Relaxed structures: Pm-3m KTaO3(110) on I-42d CuInSe2(110)

2 cells of KTaO3(110) on 1 of CuInSe2(110), with [1-11] along [1-11]; the film is strained by +3.1% and +2.8% in the plane and −1.8% along its normal. The learned potential PET-MAD placed the film on the substrate, for up to three pairs of terminations. DFT then relaxed up to 6 Å on each side of the interface, with the rest of the substrate held and the rest of the film rigid, and the same atoms of each slab alone.

The interface (11 Cu, 11 In, 14 K, 42 O, 22 Se and 14 Ta atoms), relaxed in r2SCAN+rVV10:
114
Lattice="7.1032 0 0 -2.3901 6.689 0 0 0 56" pbc="T T F"
Se 2.552 0.927 7.445
Se 4.715 4.078 7.611
Cu 2.667 3.074 8.333
In -1.908 6.515 8.316
Cu 3.309 0.126 9.553
Se 1.193 4.343 9.657
In 5.916 3.265 9.758
Se 5.732 0.689 9.889
Se 2.285 0.762 11.657
In 2.359 3.377 11.781
Cu 4.705 6.684 11.764
Se 4.801 4.273 11.915
Se 5.988 0.937 13.705
In 3.552 0 13.829
Cu -1.195 3.345 13.829
Se 1.099 4.08 13.952
Se 4.65 4.08 15.751
In 0 0 15.875
Cu 2.357 3.345 15.875
Se 2.436 0.937 15.998
Se 1.241 4.282 17.797
Cu 3.552 0 17.92
In -1.195 3.345 17.92
Se 5.845 0.735 18.044
Se 2.294 0.735 19.842
Cu 0 0 19.966
In 2.357 3.345 19.966
Se 4.793 4.282 20.09
Se 5.988 0.937 21.888
In 3.552 0 22.012
Cu -1.195 3.345 22.012
Se 1.099 4.08 22.135
Se 4.644 4.063 23.922
Cu 2.364 3.337 24.039
In 4.706 6.668 24.057
Se 2.419 0.95 24.188
Se 1.172 4.367 25.862
In -1.164 3.276 26.059
Cu 3.456 0.055 26.182
Se 5.822 0.697 26.236
Cu -1.903 6.565 27.578
In 2.141 3.514 28.078
Se 4.758 4.277 28.124
Se 2.487 0.884 28.249
O 0.357 2.784 29.303
O 2.291 5.313 29.335
K 4.847 1.745 30.255
K -0.096 5.146 30.433
O 7.002 0.033 30.601
Ta 1.143 1.865 30.686
Ta 3.471 5.171 30.745
O 2.537 3.17 30.829
O 2.395 0.698 31.927
O 4.827 4.157 31.879
O -0.001 2.495 32.057
O 2.357 5.844 32.08
K -0.035 0.098 33.41
Ta 3.516 0.178 33.382
O 4.651 1.697 33.368
K 2.311 3.433 33.445
Ta -1.21 3.507 33.382
O -0.067 5.012 33.413
O 2.302 0.897 34.749
O 4.659 4.234 34.732
O -0.066 2.543 34.772
O 2.304 5.897 34.781
O 7.028 0.075 36.151
Ta 1.103 1.747 36.152
K 4.654 1.747 36.151
O 2.282 3.42 36.151
K -0.093 5.091 36.151
Ta 3.46 5.092 36.152
O 2.288 0.91 37.537
O -0.086 2.583 37.532
O 4.644 4.255 37.537
O 2.271 5.928 37.532
Ta 3.477 0.075 38.916
K 7.027 0.075 38.916
O 4.655 1.747 38.916
K 2.28 3.419 38.916
Ta 5.833 3.419 38.916
O -0.092 5.092 38.916
O 2.288 0.911 40.297
O -0.086 2.583 40.302
O 4.644 4.255 40.297
O 2.271 5.927 40.302
O 7.028 0.075 41.681
Ta 1.103 1.747 41.681
K 4.654 1.747 41.681
O 2.282 3.42 41.681
K -0.093 5.091 41.681
Ta 3.46 5.092 41.681
O 2.288 0.91 43.067
O -0.086 2.583 43.062
O 4.644 4.255 43.067
O 2.271 5.928 43.062
K 7.048 0.111 44.385
O 4.631 1.718 44.43
K 2.301 3.455 44.385
O -0.115 5.063 44.43
Ta 3.515 0.2 44.456
Ta -1.231 3.545 44.456
O 0.017 2.512 45.711
O 2.373 5.856 45.711
O 2.514 0.697 46.019
O 4.87 4.042 46.019
Ta 1.104 1.849 47.056
O 2.441 3.268 47.095
Ta 3.46 5.193 47.056
O -2.306 6.613 47.095
K 4.816 1.684 47.699
K 0.069 5.029 47.699
O 0.216 2.338 48.525
O 2.572 5.683 48.525

The strained slab of Pm-3m KTaO3(110) alone (14 K, 42 O and 14 Ta atoms), relaxed in r2SCAN+rVV10:
70
Lattice="7.1032 0 0 -2.3901 6.689 0 0 0 33.6" pbc="T T F"
O 0.271 2.287 7.191
O 2.628 5.631 7.191
K 4.835 1.65 8.024
K 0.088 4.995 8.021
Ta 1.112 1.813 8.685
O 2.453 3.256 8.668
Ta 3.469 5.158 8.685
O -2.293 6.6 8.668
O 2.562 0.668 9.655
O 4.918 4.013 9.655
O 0.025 2.492 10.024
O 2.382 5.837 10.024
K 7.034 0.107 11.345
Ta 3.512 0.188 11.252
O 4.641 1.705 11.289
Ta -1.235 3.533 11.252
K 2.288 3.451 11.344
O -0.105 5.049 11.289
O 2.258 0.925 12.585
O 4.614 4.269 12.585
O -0.088 2.572 12.675
O 2.269 5.917 12.675
O 7.007 0.092 14.032
Ta 1.082 1.764 14.032
K 4.632 1.764 14.032
O 2.26 3.437 14.032
K -0.115 5.108 14.032
Ta 3.438 5.109 14.032
O 2.266 0.927 15.417
O -0.107 2.6 15.412
O 4.623 4.272 15.417
O 2.249 5.945 15.412
Ta 3.455 0.092 16.797
K 7.005 0.091 16.797
O 4.633 1.764 16.797
K 2.259 3.436 16.797
Ta 5.812 3.436 16.797
O -0.113 5.109 16.797
O 2.266 0.928 18.177
O -0.107 2.6 18.182
O 4.623 4.272 18.177
O 2.249 5.944 18.182
O 7.007 0.092 19.562
Ta 1.082 1.764 19.562
K 4.632 1.764 19.561
O 2.26 3.437 19.562
K -0.115 5.108 19.561
Ta 3.438 5.109 19.562
O 2.266 0.927 20.947
O -0.107 2.6 20.942
O 4.623 4.272 20.947
O 2.249 5.945 20.942
K 7.026 0.128 22.265
Ta 3.494 0.217 22.336
O 4.61 1.735 22.311
K 2.28 3.472 22.265
Ta -1.253 3.562 22.336
O -0.137 5.08 22.311
O -0.005 2.529 23.591
O 2.352 5.873 23.591
O 2.492 0.714 23.899
O 4.849 4.059 23.899
Ta 1.082 1.865 24.937
Ta 3.439 5.21 24.937
O 2.42 3.285 24.975
O -2.327 6.63 24.975
K 4.794 1.701 25.579
K 0.048 5.046 25.579
O 0.194 2.355 26.405
O 2.551 5.7 26.405
